Relaxed structures: Pm-3m YPt3(111) on Pnma SrZnO2(001)

2 cells of YPt3(111) on 3 of SrZnO2(001), with [10-1] along [100]; the film is strained by +0.2% and −0.1% in the plane and +0.1% along its normal. The learned potential PET-MAD placed the film on the substrate, for up to three pairs of terminations. DFT then relaxed up to 6 Å on each side of the interface, with the rest of the substrate held and the rest of the film rigid, and the same atoms of each slab alone.

The interface (48 O, 30 Pt, 24 Sr, 10 Y and 24 Zn atoms), relaxed in r2SCAN+rVV10:
136
Lattice="0 5.7911 0 -9.9988 0 0 0 0 46.08" pbc="T T F"
O -7.498 4.408 6.602
O -4.165 4.408 6.602
O -0.833 4.408 6.602
Zn -9.165 3.937 7.3
Zn -5.832 3.937 7.3
Zn -2.499 3.937 7.3
Sr -7.499 0.884 7.554
Sr -4.166 0.884 7.554
Sr -0.833 0.884 7.554
O -9.166 2.442 8.601
O -5.834 2.442 8.601
O -2.501 2.442 8.601
O -9.167 5.423 8.925
O -5.834 5.423 8.925
O -2.501 5.423 8.925
Sr -7.499 3.903 10.039
Sr -4.166 3.903 10.039
Sr -0.833 3.903 10.039
Zn -9.165 1.105 10.162
Zn -5.832 1.105 10.162
Zn -2.499 1.105 10.162
O -7.498 1.493 11.138
O -4.165 1.493 11.138
O -0.832 1.493 11.138
O -9.165 4.286 12.026
O -5.833 4.286 12.026
O -2.5 4.286 12.026
Zn -7.499 4.606 13.043
Zn -4.166 4.606 13.043
Zn -0.833 4.606 13.043
Sr -9.165 1.783 13.057
Sr -5.833 1.783 13.057
Sr -2.5 1.783 13.057
O -7.499 0.29 14.312
O -4.166 0.29 14.312
O -0.833 0.29 14.312
O -7.499 3.185 14.485
O -4.166 3.185 14.485
O -0.833 3.185 14.485
Sr -9.165 4.679 15.74
Sr -5.833 4.679 15.74
Sr -2.5 4.679 15.74
Zn -7.499 1.711 15.754
Zn -4.166 1.711 15.754
Zn -0.833 1.711 15.754
O -9.165 1.391 16.772
O -5.833 1.391 16.772
O -2.5 1.391 16.772
O -7.499 4.4 17.685
O -4.166 4.4 17.685
O -0.833 4.4 17.685
Sr -7.499 1.112 18.716
Sr -4.166 1.112 18.716
Sr -0.833 1.112 18.716
Zn -9.165 4.08 18.702
Zn -5.833 4.08 18.702
Zn -2.5 4.08 18.702
O -9.165 2.606 19.971
O -5.833 2.606 19.971
O -2.5 2.606 19.971
O -9.165 5.501 20.144
O -5.833 5.501 20.144
O -2.5 5.501 20.144
Zn -9.165 1.185 21.413
Zn -5.833 1.185 21.413
Zn -2.5 1.185 21.413
Sr -7.499 4.008 21.399
Sr -4.166 4.008 21.399
Sr -0.833 4.008 21.399
O -7.499 1.505 22.431
O -4.166 1.505 22.431
O -0.833 1.505 22.431
O -9.166 4.34 23.309
O -5.835 4.336 23.309
O -2.502 4.313 23.385
Sr -9.17 1.806 24.348
Zn -7.499 4.686 24.294
Zn -4.196 4.654 24.34
Zn -0.81 4.661 24.336
Sr -5.83 1.804 24.355
Sr -2.503 1.83 24.446
O -7.501 0.332 25.583
O -4.152 0.314 25.678
O -0.855 0.319 25.676
O -7.503 3.231 25.73
O -4.277 3.205 25.761
O -0.726 3.208 25.751
Sr -9.157 4.68 26.935
Sr -2.504 4.653 26.897
Sr -5.844 4.676 26.952
Zn -7.51 1.862 27.053
Zn -4.26 1.728 27.186
Zn -0.732 1.75 27.172
O -2.498 2.248 27.74
O -9.032 1.123 27.989
O -5.978 1.135 27.978
Y -7.497 0.435 29.765
Y -2.497 2.914 29.831
Pt -7.452 3.439 29.757
Pt -0.091 1.525 29.949
Pt -0.005 4.463 29.929
Pt -4.92 4.586 29.902
Pt -2.471 5.771 29.919
Pt -5.071 1.817 29.95
Y -4.126 0.176 32.228
Pt -1.589 1.613 32.232
Pt -4.14 3.03 32.237
Y -9.104 3.07 32.199
Pt -6.636 4.554 32.229
Pt -9.1 0.171 32.255
Pt -6.651 1.629 32.26
Pt -1.637 4.473 32.266
Pt -5.789 0.168 34.586
Y -0.79 0.167 34.586
Pt -8.289 1.614 34.585
Pt -3.29 1.614 34.586
Y -5.79 3.063 34.586
Pt -0.789 3.064 34.586
Pt -8.29 4.509 34.586
Pt -3.289 4.51 34.585
Y -7.457 0.169 36.927
Pt -2.478 0.169 36.936
Pt -9.946 1.636 36.937
Pt -4.945 1.597 36.936
Pt -7.478 3.064 36.936
Y -2.457 3.064 36.927
Pt -9.944 4.492 36.936
Pt -4.947 4.532 36.937
Pt -9.111 0.17 39.24
Pt -6.631 1.606 39.241
Pt -1.631 1.631 39.238
Pt -4.112 3.065 39.24
Pt -6.631 4.527 39.238
Pt -1.631 4.502 39.241
Y -4.126 0.171 39.469
Y -9.125 3.067 39.469

The strained slab of Pm-3m YPt3(111) alone (30 Pt and 10 Y atoms), relaxed in r2SCAN+rVV10:
40
Lattice="0 5.7911 0 -9.9988 0 0 0 0 23.04" pbc="T T F"
Y -7.471 0.179 6.674
Y -2.472 3.075 6.674
Pt -2.483 0.179 6.887
Pt -9.965 1.638 6.885
Pt -4.965 1.616 6.884
Pt -7.483 3.075 6.887
Pt -9.965 4.512 6.884
Pt -4.966 4.533 6.885
Pt -9.11 0.179 9.166
Y -4.13 0.179 9.173
Pt -6.64 1.611 9.166
Pt -1.641 1.643 9.167
Y -9.13 3.075 9.173
Pt -4.111 3.074 9.166
Pt -6.64 4.539 9.167
Pt -1.64 4.506 9.166
Pt -5.798 0.18 11.52
Y -0.8 0.179 11.519
Pt -8.298 1.626 11.518
Pt -3.299 1.626 11.52
Y -5.799 3.075 11.519
Pt -0.798 3.076 11.52
Pt -8.299 4.521 11.52
Pt -3.299 4.522 11.518
Y -7.466 0.181 13.86
Pt -2.488 0.18 13.87
Pt -9.955 1.648 13.87
Pt -4.954 1.609 13.87
Pt -7.487 3.076 13.87
Y -2.467 3.076 13.86
Pt -9.953 4.504 13.87
Pt -4.956 4.544 13.87
Pt -9.12 0.182 16.173
Pt -6.64 1.618 16.174
Pt -1.641 1.643 16.172
Pt -4.121 3.077 16.173
Pt -6.64 4.539 16.172
Pt -1.64 4.514 16.174
Y -4.135 0.183 16.403
Y -9.134 3.079 16.403
